Relaxed structures: Ti4W5

Biaxial strain was applied to Ti4W5 in the (10-10) plane. Positive strain is tensile. Indices refer to the conventional cell of the ordered crystal (P-3m1). On the cubic axes of the simpler crystal in which Ti and W aren't told apart, (10-10) is of the type {211}. The atoms and the rest of the lattice relaxed, so that the only stress is the imposed one.

Ti4W5 (P-3m1), relaxed in r2SCAN+SOC:
{"group": "P-3m1", "cell": {"a": 4.533, "c": 8.091}, "sites": [["Ti", "2c", 0, 0, 0.3229], ["Ti", "2d", "1/3", "2/3", 0.1108], ["W", "1a", 0, 0, 0], ["W", "2d", "1/3", "2/3", 0.4556], ["W", "2d", "1/3", "2/3", 0.7736]]}

Ti4W5 (P-3m1), relaxed in HSE06:
{"group": "P-3m1", "cell": {"a": 4.542, "c": 8.054}, "sites": [["Ti", "2c", 0, 0, 0.3196], ["Ti", "2d", "1/3", "2/3", 0.1102], ["W", "1a", 0, 0, 0], ["W", "2d", "1/3", "2/3", 0.4571], ["W", "2d", "1/3", "2/3", 0.7727]]}

Ti4W5 (P-3m1), relaxed in HSE03:
{"group": "P-3m1", "cell": {"a": 4.541, "c": 8.057}, "sites": [["Ti", "2c", 0, 0, 0.3202], ["Ti", "2d", "1/3", "2/3", 0.1104], ["W", "1a", 0, 0, 0], ["W", "2d", "1/3", "2/3", 0.4568], ["W", "2d", "1/3", "2/3", 0.773]]}

Ti4W5 (P-3m1), -2% biaxial strain in the (10-10) plane, relaxed in r2SCAN:
{"group": "C2/m", "cell": {"a": 8.024, "b": 4.451, "c": 7.905, "beta": 90.05}, "sites": [["Ti", "4i", 0.0013, 0, 0.6764], ["Ti", "4i", 0.168, 0.5, 0.8889], ["W", "2a", 0, 0, 0], ["W", "4i", 0.1651, 0.5, 0.2242], ["W", "4i", 0.1673, 0.5, 0.5454]]}

Ti4W5 (P-3m1), -2% biaxial strain in the (10-10) plane, relaxed in PBEsol:
{"group": "C2/m", "cell": {"a": 7.948, "b": 4.396, "c": 7.896, "beta": 90.07}, "sites": [["Ti", "4i", 0.0009, 0, 0.3251], ["Ti", "4i", 0.1676, 0.5, 0.1114], ["W", "2a", 0, 0, 0], ["W", "4i", 0.1656, 0.5, 0.7768], ["W", "4i", 0.1669, 0.5, 0.4529]]}

Ti4W5 (P-3m1), -2% biaxial strain in the (10-10) plane, relaxed in HSE06:
{"group": "C2/m", "cell": {"a": 8.021, "b": 4.452, "c": 7.892, "beta": 90.06}, "sites": [["Ti", "4i", 0.0016, 0, 0.6787], ["Ti", "4i", 0.1685, 0.5, 0.889], ["W", "2a", 0, 0, 0], ["W", "4i", 0.1648, 0.5, 0.2249], ["W", "4i", 0.1676, 0.5, 0.5445]]}

Ti4W5 (P-3m1), -2% biaxial strain in the (10-10) plane, relaxed in HSE03:
{"group": "C2/m", "cell": {"a": 8.024, "b": 4.451, "c": 7.894, "beta": 90.09}, "sites": [["Ti", "4i", 0.0017, 0, 0.678], ["Ti", "4i", 0.1685, 0.5, 0.8889], ["W", "2a", 0, 0, 0], ["W", "4i", 0.1648, 0.5, 0.2246], ["W", "4i", 0.1675, 0.5, 0.5447]]}

Ti4W5 (P-3m1), -1% biaxial strain in the (10-10) plane, relaxed in r2SCAN:
{"group": "C2/m", "cell": {"a": 7.942, "b": 4.496, "c": 7.986, "beta": 90.01}, "sites": [["Ti", "4i", 0.0005, 0, 0.6773], ["Ti", "4i", 0.1672, 0.5, 0.8892], ["W", "2a", 0, 0, 0], ["W", "4i", 0.166, 0.5, 0.2253], ["W", "4i", 0.1669, 0.5, 0.5447]]}

Ti4W5 (P-3m1), -1% biaxial strain in the (10-10) plane, relaxed in PBEsol:
{"group": "C2/m", "cell": {"a": 7.861, "b": 4.441, "c": 7.976, "beta": 90.01}, "sites": [["Ti", "4i", 0.0005, 0, 0.6752], ["Ti", "4i", 0.1672, 0.5, 0.8887], ["W", "2a", 0, 0, 0], ["W", "4i", 0.166, 0.5, 0.2238], ["W", "4i", 0.1668, 0.5, 0.5466]]}

Ti4W5 (P-3m1), -1% biaxial strain in the (10-10) plane, relaxed in HSE06:
{"group": "C2/m", "cell": {"a": 7.942, "b": 4.498, "c": 7.972, "beta": 90.07}, "sites": [["Ti", "4i", 0.0003, 0, 0.3203], ["Ti", "4i", 0.1671, 0.5, 0.1104], ["W", "2a", 0, 0, 0], ["W", "4i", 0.1661, 0.5, 0.7737], ["W", "4i", 0.167, 0.5, 0.4562]]}

Ti4W5 (P-3m1), -1% biaxial strain in the (10-10) plane, relaxed in HSE03:
{"group": "C2/m", "cell": {"a": 7.941, "b": 4.497, "c": 7.975, "beta": 90.03}, "sites": [["Ti", "4i", 0.0004, 0, 0.321], ["Ti", "4i", 0.1672, 0.5, 0.1106], ["W", "2a", 0, 0, 0], ["W", "4i", 0.1661, 0.5, 0.774], ["W", "4i", 0.1669, 0.5, 0.456]]}

Ti4W5 (P-3m1), +1% biaxial strain in the (10-10) plane, relaxed in r2SCAN:
{"group": "C2/m", "cell": {"a": 7.787, "b": 4.587, "c": 8.147, "beta": 90.17}, "sites": [["Ti", "4i", 0, 0, 0.3217], ["Ti", "4i", 0.1665, 0.5, 0.8894], ["W", "2a", 0, 0, 0], ["W", "4i", 0.1665, 0.5, 0.5433], ["W", "4i", 0.1671, 0.5, 0.227]]}

Ti4W5 (P-3m1), +1% biaxial strain in the (10-10) plane, relaxed in PBEsol:
{"group": "C2/m", "cell": {"a": 7.675, "b": 4.531, "c": 8.137, "beta": 90.02}, "sites": [["Ti", "4i", 0.0004, 0, 0.3251], ["Ti", "4i", 0.1663, 0.5, 0.8884], ["W", "2a", 0, 0, 0], ["W", "4i", 0.1666, 0.5, 0.5459], ["W", "4i", 0.1673, 0.5, 0.2244]]}

Ti4W5 (P-3m1), +1% biaxial strain in the (10-10) plane, relaxed in HSE06:
{"group": "C2/m", "cell": {"a": 7.791, "b": 4.588, "c": 8.134, "beta": 90.17}, "sites": [["Ti", "4i", 0.0003, 0, 0.681], ["Ti", "4i", 0.1667, 0.5, 0.8899], ["W", "2a", 0, 0, 0], ["W", "4i", 0.1666, 0.5, 0.542], ["W", "4i", 0.1668, 0.5, 0.2282]]}

Ti4W5 (P-3m1), +1% biaxial strain in the (10-10) plane, relaxed in HSE03:
{"group": "C2/m", "cell": {"a": 7.792, "b": 4.588, "c": 8.136, "beta": 90.18}, "sites": [["Ti", "4i", 0.0002, 0, 0.6804], ["Ti", "4i", "1/6", 0.5, 0.8898], ["W", "2a", 0, 0, 0], ["W", "4i", 0.1666, 0.5, 0.5423], ["W", "4i", 0.1669, 0.5, 0.2279]]}

Ti4W5 (P-3m1), +2% biaxial strain in the (10-10) plane, relaxed in r2SCAN:
{"group": "C2/m", "cell": {"a": 7.688, "b": 4.633, "c": 8.228, "beta": 90.68}, "sites": [["Ti", "4i", 0.0009, 0, 0.6779], ["Ti", "4i", 0.1669, 0.5, 0.8891], ["W", "2a", 0, 0, 0], ["W", "4i", 0.1664, 0.5, 0.5427], ["W", "4i", 0.167, 0.5, 0.2274]]}

Ti4W5 (P-3m1), +2% biaxial strain in the (10-10) plane, relaxed in PBEsol:
{"group": "C2/m", "cell": {"a": 7.585, "b": 4.576, "c": 8.218, "beta": 90.16}, "sites": [["Ti", "4i", 0.0001, 0, 0.3256], ["Ti", "4i", 0.1664, 0.5, 0.8879], ["W", "2a", 0, 0, 0], ["W", "4i", 0.1667, 0.5, 0.5457], ["W", "4i", 0.1676, 0.5, 0.2248]]}

Ti4W5 (P-3m1), +2% biaxial strain in the (10-10) plane, relaxed in r2SCAN+SOC:
{"group": "C2/m", "cell": {"a": 7.673, "b": 4.624, "c": 8.253, "beta": 90.5}, "sites": [["Ti", "4i", 0.0007, 0, 0.6768], ["Ti", "4i", 0.1667, 0.5, 0.8886], ["W", "2a", 0, 0, 0], ["W", "4i", 0.1665, 0.5, 0.5433], ["W", "4i", 0.1672, 0.5, 0.2273]]}

Ti4W5 (P-3m1), +2% biaxial strain in the (10-10) plane, relaxed in HSE06:
{"group": "C2/m", "cell": {"a": 7.714, "b": 4.634, "c": 8.214, "beta": 90.48}, "sites": [["Ti", "4i", 0.0009, 0, 0.6815], ["Ti", "4i", 0.1669, 0.5, 0.8901], ["W", "2a", 0, 0, 0], ["W", "4i", 0.1666, 0.5, 0.5409], ["W", "4i", 0.1671, 0.5, 0.229]]}

Ti4W5 (P-3m1), +2% biaxial strain in the (10-10) plane, relaxed in HSE03:
{"group": "C2/m", "cell": {"a": 7.709, "b": 4.633, "c": 8.217, "beta": 90.55}, "sites": [["Ti", "4i", 0.0008, 0, 0.6807], ["Ti", "4i", 0.1669, 0.5, 0.8899], ["W", "2a", 0, 0, 0], ["W", "4i", 0.1665, 0.5, 0.5414], ["W", "4i", 0.1671, 0.5, 0.2287]]}

Ti4W5 (P-3m1), +2% biaxial strain in the (10-10) plane, other dimensions held, relaxed in r2SCAN:
{"group": "C2/m", "cell": {"a": 7.867, "b": 4.633, "c": 8.228, "beta": 90.0}, "sites": [["Ti", "4i", 0.0002, 0, 0.6796], ["Ti", "4i", 0.1664, 0.5, 0.1103], ["W", "2a", 0, 0, 0], ["W", "4i", 0.1665, 0.5, 0.4584], ["W", "4i", 0.1671, 0.5, 0.7719]]}

Ti4W5 (P-3m1), +2% biaxial strain in the (10-10) plane, other dimensions held, relaxed in PBEsol:
{"group": "C2/m", "cell": {"a": 7.77, "b": 4.576, "c": 8.218, "beta": 90.0}, "sites": [["Ti", "4i", 0.0003, 0, 0.6768], ["Ti", "4i", 0.1663, 0.5, 0.1112], ["W", "2a", 0, 0, 0], ["W", "4i", 0.1665, 0.5, 0.4561], ["W", "4i", 0.1672, 0.5, 0.7736]]}

Ti4W5 (P-3m1), +2% biaxial strain in the (10-10) plane, other dimensions held, relaxed in HSE06:
{"group": "C2/m", "cell": {"a": 7.869, "b": 4.634, "c": 8.214, "beta": 90.0}, "sites": [["Ti", "4i", 0.0001, 0, 0.3178], ["Ti", "4i", 0.1666, 0.5, 0.1098], ["W", "2a", 0, 0, 0], ["W", "4i", 0.1665, 0.5, 0.4598], ["W", "4i", 0.1669, 0.5, 0.771]]}

Ti4W5 (P-3m1), +2% biaxial strain in the (10-10) plane, other dimensions held, relaxed in HSE03:
{"group": "C2/m", "cell": {"a": 7.867, "b": 4.633, "c": 8.217, "beta": 90.0}, "sites": [["Ti", "4i", 0, 0, 0.3185], ["Ti", "4i", 0.1666, 0.5, 0.11], ["W", "2a", 0, 0, 0], ["W", "4i", 0.1665, 0.5, 0.4594], ["W", "4i", 0.1669, 0.5, 0.7712]]}
